Relaxed surfaces of CsGe2Ir4Si2Y (P4/mmm)

Miller indices refer to the conventional cell with roughly a = 4.1 Å, c = 12.3 Å. A slab's termination, or an adsorbate's site, needn't be the most stable one. Unless it was free, the lattice is the bulk crystal's, which may come from another functional.

A (001) slab (2 Cs, 4 Ge, 8 Ir, 4 Si and 2 Y atoms), relaxed in r2SCAN:
20
Lattice="5.8152 0 0 0 5.8152 0 0 0 28.6472" pbc="T T F"
Cs 0 0 8.502
Ge 2.908 0 10.565
Ge 0 2.908 10.565
Ir 1.458 1.458 11.952
Ir 4.357 1.458 11.952
Ir 1.458 4.357 11.952
Ir 4.357 4.357 11.952
Si 0 0 13.088
Si 2.908 2.908 13.107
Y 2.908 0 14.324
Y 0 2.908 14.324
Si 0 0 15.54
Si 2.908 2.908 15.559
Ir 1.45 1.45 16.695
Ir 4.366 1.45 16.695
Ir 1.45 4.366 16.695
Ir 4.366 4.366 16.695
Ge 2.908 0 18.082
Ge 0 2.908 18.082
Cs 2.908 2.908 20.145

A (112) slab (4 Cs, 8 Ge, 16 Ir, 8 Si and 4 Y atoms), relaxed in r2SCAN:
40
Lattice="5.8152 0 0 0 13.5757 0 0 0 26.2985" pbc="T T F"
Ge 0 7.376 8.106
Cs 2.908 10.026 8.542
Si 0 2.15 8.728
Ir 1.575 5.907 9.096
Ir 4.241 5.907 9.096
Y 2.908 3.246 9.236
Ir 1.464 0.592 9.578
Ir 4.351 0.592 9.578
Si 0 4.328 9.77
Ge 0 12.232 10.05
Ge 2.908 6.571 11
Si 2.908 0.789 11.381
Ir 1.443 4.618 11.66
Ir 4.372 4.618 11.66
Cs 0 8.679 11.68
Y 0 1.864 11.793
Ir 1.458 12.617 12.019
Ir 4.357 12.617 12.019
Si 2.908 2.978 12.473
Ge 2.908 10.745 12.713
Ge 0 5.197 13.585
Si 0 12.964 13.826
Ir 1.45 3.325 14.279
Ir 4.366 3.325 14.279
Y 2.908 0.502 14.506
Cs 2.908 7.263 14.619
Ir 1.465 11.324 14.638
Ir 4.351 11.324 14.638
Si 0 1.578 14.917
Ge 0 9.371 15.298
Ge 2.908 3.71 16.248
Si 2.908 11.614 16.528
Ir 1.444 1.774 16.721
Ir 4.372 1.774 16.721
Y 0 12.696 17.062
Ir 1.333 10.035 17.202
Ir 4.482 10.035 17.202
Si 2.908 0.216 17.571
Cs 0 5.916 17.756
Ge 2.908 8.566 18.192

A (100) slab (3 Cs, 6 Ge, 12 Ir, 6 Si and 3 Y atoms), relaxed in r2SCAN with the first 10 atoms held:
30
Lattice="4.112 0 0 0 12.2672 0 0 0 26.66" pbc="T T F"
Cs 0 0 12.302
Ir 2.056 3.759 12.302
Si 0 4.906 12.302
Si 0 7.361 12.302
Ir 2.056 8.508 12.302
Ge 2.056 2.377 14.358
Ir 0 3.759 14.358
Y 2.056 6.134 14.358
Ir 0 8.508 14.358
Ge 2.056 9.89 14.358
Cs 0 0 8.02
Si 0 4.884 8.07
Si 0 7.383 8.07
Ir 2.056 3.851 8.323
Ir 2.056 8.416 8.323
Y 2.056 6.134 10.04
Ge 2.056 2.379 10.246
Ge 2.056 9.888 10.246
Ir 0 3.741 10.264
Ir 0 8.526 10.264
Ir 2.056 3.815 16.41
Si 0 4.935 16.354
Si 0 7.332 16.354
Ir 2.056 8.452 16.41
Cs 0 0 17.07
Ir 0 3.949 18.407
Ir 0 8.318 18.407
Y 2.056 6.134 18.698
Ge 2.056 2.952 18.919
Ge 2.056 9.316 18.919

A (101) slab (3 Cs, 6 Ge, 12 Ir, 6 Si and 3 Y atoms), relaxed in r2SCAN with the first 12 atoms held:
30
Lattice="4.112 0 0 0 12.938 0 0 0 28.0755" pbc="T T F"
Ir 2.056 2.257 12.089
Ge 2.056 8.724 12.088
Si 0 3.345 12.453
Si 0 5.672 13.233
Ge 2.056 0.293 13.599
Ir 2.056 6.76 13.598
Ir 0 1.604 14.038
Y 2.056 3.855 14.793
Cs 0 10.324 14.793
Ir 0 6.106 15.547
Ir 2.056 0.951 15.988
Ge 2.056 7.417 15.987
Ir 2.056 3.673 8.351
Si 0 4.728 8.457
Si 0 7.062 9.238
Ge 2.056 1.662 9.683
Ir 2.056 7.957 9.801
Ir 0 2.932 10.157
Cs 0 11.552 10.485
Y 2.056 5.238 10.704
Ir 0 7.429 11.68
Si 0 2.035 16.309
Si 0 4.33 17.053
Ir 2.056 5.37 17.466
Ir 0 0.403 17.908
Ge 2.056 12.199 18.064
Y 2.056 2.399 18.873
Cs 0 8.62 18.989
Ir 0 4.569 19.314
Ge 2.056 5.365 20.118

A (113) slab (10 Cs, 20 Ge, 40 Ir, 20 Si and 10 Y atoms), relaxed in r2SCAN:
100
Lattice="11.6305 0 0 2.9076 15.0523 0 0 0 28.2281" pbc="T T F"
Cs 11.63 3.073 6.523
Si 2.927 5.934 8.773
Si 8.703 5.933 8.773
Ge 2.906 11.143 9.006
Ge 8.724 11.136 9.006
Ir 4.373 4.241 9.335
Ir 7.257 4.24 9.335
Ir 1.469 4.251 9.336
Ir 10.161 4.251 9.336
Ge 2.912 2.265 9.495
Ge 8.718 2.265 9.495
Y 5.815 6.919 9.469
Y 11.631 6.911 9.492
Ir 4.473 9.543 9.776
Ir 7.156 9.538 9.775
Ir 10.292 9.535 9.77
Ir 12.97 9.538 9.769
Cs 5.834 13.517 9.968
Cs 11.613 13.518 9.97
Si 2.908 7.876 10.19
Si 8.723 7.873 10.19
Si 5.815 4.12 11.138
Si 11.63 4.121 11.132
Ir 1.459 2.314 11.516
Ir 4.355 2.309 11.514
Ir 7.275 2.309 11.514
Ir 10.172 2.314 11.516
Ge 5.815 0.326 11.805
Ge 11.631 0.326 11.798
Y 2.919 5.102 11.762
Y 8.711 5.101 11.762
Ge 5.815 9.871 11.759
Ge 11.631 9.87 11.757
Ir 4.352 7.835 12.096
Ir 7.279 7.835 12.096
Ir 10.167 7.836 12.097
Ir 13.094 7.836 12.097
Si 5.815 6.078 12.607
Si 11.631 6.076 12.601
Cs 8.723 11.749 12.812
Cs 2.908 11.751 12.807
Si 2.908 2.341 13.371
Si 8.722 2.341 13.371
Ir 1.462 0.532 13.784
Ir 4.353 0.533 13.79
Ir 7.277 0.533 13.79
Ir 10.169 0.532 13.784
Y 5.815 3.313 14.115
Y 11.63 3.315 14.113
Ge 2.908 8.064 14.091
Ge 8.722 8.064 14.091
Ge 5.815 13.615 14.137
Ge 11.631 13.615 14.137
Ir 1.462 6.095 14.438
Ir 4.353 6.096 14.444
Ir 7.277 6.096 14.444
Ir 10.169 6.095 14.438
Si 2.907 4.286 14.857
Si 8.723 4.286 14.857
Cs 5.815 9.929 15.421
Cs 11.63 9.931 15.416
Si 11.63 0.549 15.622
Si 5.815 0.552 15.627
Ir 4.371 13.844 16.132
Ir 7.26 13.843 16.131
Ir 10.186 13.843 16.131
Ir 13.075 13.845 16.132
Ge 5.815 6.301 16.43
Ge 11.63 6.301 16.423
Y 2.896 1.526 16.466
Y 8.735 1.526 16.467
Ge 2.908 11.809 16.469
Ge 8.722 11.809 16.471
Ir 1.46 4.318 16.714
Ir 4.357 4.313 16.712
Ir 7.274 4.313 16.713
Ir 10.171 4.318 16.714
Si 5.815 2.507 17.097
Si 11.631 2.508 17.09
Si 5.815 13.804 18.038
Si 11.63 13.806 18.038
Cs 2.889 8.162 18.26
Cs 8.741 8.162 18.259
Ir 4.25 12.137 18.452
Ir 7.383 12.142 18.459
Ir 10.061 12.145 18.458
Ir 13.197 12.142 18.453
Ge 2.903 4.362 18.733
Ge 8.727 4.362 18.734
Y 8.722 14.769 18.736
Y 2.908 14.76 18.759
Ir 1.442 2.387 18.893
Ir 4.346 2.376 18.892
Ir 7.285 2.377 18.892
Ir 10.189 2.387 18.893
Ge 5.817 10.536 19.222
Ge 11.629 10.543 19.222
Si 2.889 0.693 19.455
Si 8.742 0.694 19.455
Cs 5.815 3.554 21.705

A (113) slab (5 Cs, 10 Ge, 20 Ir, 10 Si and 5 Y atoms), relaxed in r2SCAN with the first 16 atoms held:
50
Lattice="5.8152 0 0 2.9076 15.0523 0 0 0 27.7544" pbc="T T F"
Ge 5.815 0.252 11.937
Ir 4.361 7.776 11.936
Ir 7.269 7.776 11.936
Si 5.815 5.999 12.456
Cs 2.908 11.682 12.929
Si 2.908 2.314 13.403
Ir 1.454 0.536 13.923
Ir 4.361 0.536 13.923
Ge 2.908 8.06 13.921
Y 5.815 3.314 14.114
Ir 1.454 6.091 14.305
Ir 4.361 6.091 14.305
Ge 5.815 13.62 14.307
Si 2.908 4.314 14.825
Cs 5.815 9.997 15.299
Si 5.815 0.629 15.773
Cs 5.815 1.54 7.39
Si 2.908 5.798 8.684
Ge 2.908 11.111 8.959
Ir 1.465 4.115 9.291
Ir 4.35 4.115 9.291
Y 5.815 6.807 9.348
Ge 2.908 2.124 9.535
Ir 4.479 9.467 9.631
Ir 7.152 9.467 9.631
Si 2.908 7.794 10.038
Cs 5.815 13.389 10.276
Si 5.815 4.007 11.083
Ir 1.458 2.217 11.548
Ir 4.357 2.217 11.548
Ge 5.815 9.817 11.619
Y 2.908 5.02 11.707
Ge 5.815 6.381 16.29
Ir 4.372 13.924 16.287
Ir 7.259 13.924 16.287
Y 2.908 1.625 16.561
Ge 2.908 11.881 16.581
Ir 1.46 4.415 16.678
Ir 4.355 4.415 16.678
Si 5.815 2.627 17.136
Si 5.815 13.912 18.197
Cs 2.908 8.239 18.409
Ir 4.229 12.244 18.58
Ir 7.402 12.244 18.58
Ge 2.908 4.499 18.696
Ir 1.451 2.534 18.929
Ir 4.364 2.534 18.929
Y 2.908 14.92 18.89
Ge 5.815 10.625 19.261
Si 2.908 0.866 19.549

A (302) slab (8 Cs, 16 Ge, 32 Ir, 16 Si and 8 Y atoms), relaxed in r2SCAN with the first 31 atoms held:
80
Lattice="4.112 0 0 0 37.7092 0 0 0 27.7496" pbc="T T F"
Ir 2.056 27.613 11.836
Si 0 28.732 12.086
Ge 2.056 0.975 12.203
Ir 0 19.827 12.202
Cs 0 11.075 12.353
Ir 0 2.324 12.504
Ge 2.056 21.176 12.504
Si 0 31.127 12.621
Ir 2.056 32.247 12.871
Y 2.056 4.641 13.022
Ir 2.056 14.744 13.173
Si 0 15.863 13.423
Ir 0 6.958 13.54
Ge 2.056 25.815 13.541
Cs 0 35.916 13.691
Ge 2.056 8.307 13.842
Ir 0 27.164 13.842
Si 0 18.259 13.959
Ir 2.056 19.378 14.209
Y 2.056 29.481 14.36
Ir 2.056 1.875 14.511
Si 0 2.995 14.761
Ge 2.056 12.946 14.878
Ir 0 31.798 14.878
Cs 0 23.047 15.029
Ir 0 14.295 15.18
Ge 2.056 33.147 15.179
Si 0 5.39 15.296
Ir 2.056 6.51 15.547
Y 2.056 16.613 15.698
Ir 2.056 26.716 15.849
Ge 2.056 2.591 7.88
Cs 0 12.036 8.287
Ir 0 3.471 8.596
Y 2.056 5.674 8.816
Ge 2.056 27.363 9.171
Ge 2.056 8.881 9.29
Ir 2.056 15.687 9.315
Si 0 16.754 9.3
Cs 0 37.187 9.331
Ir 0 7.761 9.571
Si 0 19.18 9.83
Ir 0 28.221 9.889
Y 2.056 30.457 10.159
Ir 2.056 20.147 10.304
Ir 2.056 2.855 10.518
Cs 0 24.213 10.578
Ge 2.056 33.696 10.609
Si 0 3.932 10.821
Ge 2.056 13.832 10.874
Ir 0 32.59 10.882
Ir 0 15.161 11.182
Si 0 6.289 11.325
Ir 2.056 7.389 11.528
Y 2.056 17.554 11.498
Si 0 27.847 16.045
Ge 2.056 0.059 16.199
Ir 0 18.922 16.188
Ir 0 1.394 16.478
Ge 2.056 20.235 16.543
Si 0 30.2 16.56
Cs 0 10.323 16.796
Ir 2.056 31.28 16.871
Ir 2.056 13.971 17.069
Y 2.056 3.672 17.229
Ir 0 6.032 17.537
Si 0 14.945 17.513
Ir 0 26.39 17.799
Ge 2.056 7.341 17.88
Si 0 17.293 18.006
Ir 2.056 18.355 18.042
Ge 2.056 25.332 18.1
Cs 0 34.723 18.161
Ir 2.056 1.051 18.398
Y 2.056 28.521 18.55
Ir 0 30.708 18.782
Si 0 2.01 18.86
Si 0 4.412 19.405
Ir 2.056 5.473 19.408
Ge 2.056 31.572 19.508

A (201) slab (6 Cs, 12 Ge, 24 Ir, 12 Si and 6 Y atoms), relaxed in r2SCAN with the first 22 atoms held:
60
Lattice="4.112 0 0 0 24.8765 0 0 0 28.1534" pbc="T T F"
Ge 2.056 9.414 11.853
Cs 0 24.197 12.245
Ge 2.056 14.103 12.638
Ir 2.056 3.028 12.867
Ir 0 15.466 12.867
Si 0 4.159 13.056
Y 2.056 17.808 13.259
Si 0 6.58 13.462
Ir 2.056 7.711 13.652
Ir 0 20.149 13.652
Ge 2.056 21.513 13.88
Cs 0 11.419 14.273
Ge 2.056 1.325 14.666
Ir 0 2.688 14.895
Ir 2.056 15.126 14.895
Si 0 16.258 15.084
Y 2.056 5.03 15.287
Si 0 18.678 15.49
Ir 0 7.371 15.679
Ir 2.056 19.81 15.679
Ge 2.056 8.735 15.908
Cs 0 23.517 16.301
Cs 0 0.057 8.137
Ge 2.056 15.484 8.236
Si 0 4.83 8.883
Ir 0 16.405 8.901
Ir 2.056 3.77 8.962
Y 2.056 18.612 9.001
Si 0 7.294 9.293
Ge 2.056 21.839 9.301
Ir 0 20.737 9.645
Ir 2.056 8.274 9.717
Cs 0 12.425 9.768
Ge 2.056 2.002 10.62
Ir 0 3.345 10.857
Ir 2.056 15.889 10.853
Y 2.056 5.748 11.027
Si 0 16.981 11.1
Si 0 19.361 11.475
Ir 0 8.063 11.646
Ir 2.056 20.471 11.618
Ge 2.056 13.402 16.679
Ir 2.056 2.406 16.922
Ir 0 14.751 16.884
Si 0 3.518 17.058
Si 0 5.881 17.451
Y 2.056 17.068 17.513
Ir 2.056 6.976 17.695
Ir 0 19.434 17.693
Ge 2.056 20.761 17.968
Cs 0 10.478 18.796
Ir 2.056 14.512 18.821
Ir 0 2.175 18.899
Ge 2.056 1.133 19.239
Si 0 15.494 19.23
Y 2.056 4.319 19.56
Ir 0 6.502 19.642
Si 0 17.918 19.645
Ir 2.056 18.981 19.595
Ge 2.056 7.437 20.299

A (302) slab (8 Cs, 16 Ge, 32 Ir, 16 Si and 8 Y atoms), relaxed in r2SCAN with the first 35 atoms held:
80
Lattice="4.112 0 0 0 37.7092 0 0 0 29.0873" pbc="T T F"
Si 0 3.892 12.453
Ge 2.056 13.843 12.57
Ir 0 32.695 12.57
Cs 0 23.944 12.721
Ir 0 15.192 12.872
Ge 2.056 34.044 12.871
Si 0 6.287 12.988
Ir 2.056 7.406 13.239
Y 2.056 17.509 13.39
Ir 2.056 27.613 13.541
Si 0 28.732 13.791
Ge 2.056 0.975 13.908
Ir 0 19.827 13.907
Cs 0 11.075 14.058
Ir 0 2.324 14.21
Ge 2.056 21.176 14.209
Si 0 31.127 14.326
Ir 2.056 32.247 14.576
Y 2.056 4.641 14.727
Ir 2.056 14.744 14.878
Si 0 15.863 15.129
Ir 0 6.958 15.245
Ge 2.056 25.815 15.246
Cs 0 35.916 15.396
Ge 2.056 8.307 15.547
Ir 0 27.164 15.547
Si 0 18.259 15.664
Ir 2.056 19.378 15.914
Y 2.056 29.481 16.065
Ir 2.056 1.875 16.216
Si 0 2.995 16.466
Ge 2.056 12.946 16.583
Ir 0 31.798 16.583
Cs 0 23.047 16.734
Ir 0 14.295 16.885
Ir 2.056 3.828 8.34
Si 0 4.889 8.338
Si 0 7.293 8.892
Ir 2.056 8.25 9.358
Ir 2.056 28.623 9.675
Si 0 29.685 9.665
Ge 2.056 1.957 9.864
Cs 0 12.073 9.87
Ir 0 3.264 10.208
Si 0 32.089 10.188
Y 2.056 5.616 10.521
Ir 2.056 33.043 10.667
Ir 2.056 15.73 11.035
Si 0 16.789 11.04
Cs 0 36.704 10.984
Ge 2.056 26.767 11.214
Ir 0 7.898 11.276
Ge 2.056 9.23 11.565
Si 0 19.147 11.585
Ir 0 28.082 11.551
Y 2.056 30.43 11.852
Ir 2.056 20.125 12.014
Ir 2.056 2.781 12.201
Si 0 5.353 16.934
Ge 2.056 33.114 16.932
Ir 2.056 6.428 17.234
Y 2.056 16.521 17.562
Ir 2.056 26.762 17.555
Si 0 27.869 17.752
Ir 0 18.745 17.868
Ir 0 1.517 18.197
Si 0 30.203 18.275
Cs 0 9.788 18.412
Ge 2.056 0.397 18.453
Ge 2.056 19.463 18.636
Ir 2.056 31.267 18.59
Y 2.056 3.614 18.949
Ir 0 5.819 19.158
Ir 0 26.439 19.524
Ge 2.056 25.33 19.743
Cs 0 34.679 19.763
Ge 2.056 6.688 19.879
Y 2.056 28.516 20.306
Ir 0 30.696 20.501
Ge 2.056 31.573 21.227

A (301) slab (8 Cs, 16 Ge, 32 Ir, 16 Si and 8 Y atoms), relaxed in r2SCAN with the first 33 atoms held:
80
Lattice="4.112 0 0 0 37.0305 0 0 0 27.6947" pbc="T T F"
Si 0 31.698 11.732
Ge 2.056 14.325 11.859
Ir 2.056 32.838 11.859
Ir 0 15.699 12.013
Y 2.056 18.059 12.277
Cs 0 36.574 12.277
Ir 0 20.418 12.54
Ir 2.056 3.279 12.694
Ge 2.056 21.792 12.694
Si 0 4.419 12.821
Si 0 6.859 13.094
Ir 2.056 7.999 13.221
Ge 2.056 26.517 13.222
Ir 0 27.89 13.375
Cs 0 11.735 13.639
Y 2.056 30.25 13.639
Ir 0 32.61 13.902
Ir 2.056 15.471 14.056
Ge 2.056 33.983 14.056
Si 0 16.611 14.184
Si 0 19.05 14.456
Ge 2.056 1.677 14.584
Ir 2.056 20.19 14.583
Ir 0 3.051 14.737
Y 2.056 5.411 15.001
Cs 0 23.926 15.001
Ir 0 7.77 15.265
Ge 2.056 9.144 15.418
Ir 2.056 27.662 15.418
Si 0 28.802 15.546
Si 0 31.241 15.818
Ge 2.056 13.869 15.946
Ir 2.056 32.381 15.946
Cs 0 0.065 8.132
Si 0 4.87 8.611
Ge 2.056 27.658 8.731
Ir 2.056 3.817 8.751
Si 0 7.357 8.888
Ir 2.056 8.355 9.261
Cs 0 12.245 9.375
Ir 0 28.594 9.362
Y 2.056 30.82 9.357
Ge 2.056 34.077 9.456
Ir 0 33.001 9.86
Si 0 17.086 10.019
Ir 2.056 16.015 10.122
Si 0 19.493 10.295
Cs 0 24.655 10.447
Ge 2.056 2.141 10.501
Ir 2.056 20.517 10.63
Ir 0 3.493 10.667
Y 2.056 5.895 10.708
Ir 0 8.245 11.199
Ge 2.056 9.602 11.337
Ir 2.056 28.202 11.335
Si 0 29.302 11.524
Ir 0 15.217 16.071
Y 2.056 17.567 16.559
Ir 0 19.937 16.614
Ir 2.056 2.881 16.784
Ge 2.056 21.276 16.817
Si 0 4 16.851
Cs 0 36.063 17.012
Si 0 6.38 17.117
Ir 2.056 7.487 17.296
Ir 0 27.541 17.425
Ge 2.056 26.532 17.836
Y 2.056 29.765 17.901
Ir 0 32.024 17.941
Ir 2.056 15.096 18.019
Cs 0 11.065 18.205
Si 0 16.1 18.369
Ir 2.056 19.591 18.538
Si 0 18.532 18.643
Ge 2.056 32.885 18.598
Ir 0 2.802 18.787
Ge 2.056 1.752 19.183
Y 2.056 4.943 19.32
Ir 0 7.136 19.265
Ge 2.056 8.099 19.871

A (301) slab (8 Cs, 16 Ge, 32 Ir, 16 Si and 8 Y atoms), relaxed in r2SCAN with the first 34 atoms held:
80
Lattice="4.112 0 0 0 37.0305 0 0 0 28.6394" pbc="T T F"
Si 0 19.05 12.149
Ge 2.056 1.677 12.277
Ir 2.056 20.19 12.276
Ir 0 3.051 12.43
Y 2.056 5.411 12.694
Cs 0 23.926 12.694
Ir 0 7.77 12.957
Ge 2.056 9.144 13.111
Ir 2.056 27.662 13.111
Si 0 28.802 13.239
Si 0 31.241 13.511
Ge 2.056 13.869 13.639
Ir 2.056 32.381 13.638
Ir 0 15.242 13.792
Y 2.056 17.602 14.056
Cs 0 36.117 14.056
Ir 0 19.962 14.32
Ir 2.056 2.823 14.473
Ge 2.056 21.335 14.473
Si 0 3.963 14.601
Si 0 6.402 14.873
Ir 2.056 7.542 15.001
Ge 2.056 26.06 15.001
Ir 0 27.434 15.154
Cs 0 11.278 15.418
Y 2.056 29.793 15.418
Ir 0 32.153 15.682
Ir 2.056 15.014 15.836
Ge 2.056 33.527 15.835
Si 0 16.154 15.963
Si 0 18.593 16.235
Ge 2.056 1.221 16.363
Ir 2.056 19.733 16.363
Ir 0 2.595 16.517
Ge 2.056 2.719 7.823
Ir 0 3.682 8.429
Y 2.056 5.876 8.379
Ge 2.056 9.066 8.507
Ir 0 8.023 8.908
Ge 2.056 14.989 9.16
Cs 0 36.831 9.604
Y 2.056 18.123 9.745
Ir 0 15.915 9.785
Ge 2.056 21.365 9.921
Ir 0 20.299 10.262
Ir 2.056 3.336 10.4
Ge 2.056 27.326 10.351
Si 0 4.442 10.577
Cs 0 11.818 10.672
Si 0 6.823 10.843
Ir 2.056 7.942 10.911
Ir 0 27.922 11.139
Y 2.056 30.385 11.181
Ge 2.056 33.568 11.188
Ir 0 32.49 11.612
Ir 2.056 15.542 11.758
Si 0 16.65 11.939
Y 2.056 4.934 16.991
Ir 0 7.335 17.028
Cs 0 23.6 17.134
Ir 2.056 27.339 17.07
Ge 2.056 8.687 17.197
Si 0 28.357 17.392
Ir 2.056 31.824 17.573
Ge 2.056 13.378 17.695
Si 0 30.764 17.673
Ir 0 14.735 17.839
Y 2.056 17.087 18.338
Cs 0 35.606 18.331
Ir 2.056 2.473 18.442
Ir 0 19.461 18.398
Ge 2.056 20.798 18.602
Si 0 3.476 18.821
Ir 2.056 7.015 18.946
Si 0 5.962 19.09
Cs 0 10.804 19.701
Ir 2.056 14.593 19.784
Si 0 15.594 20.143
Ir 2.056 19.097 20.315
Si 0 18.043 20.43
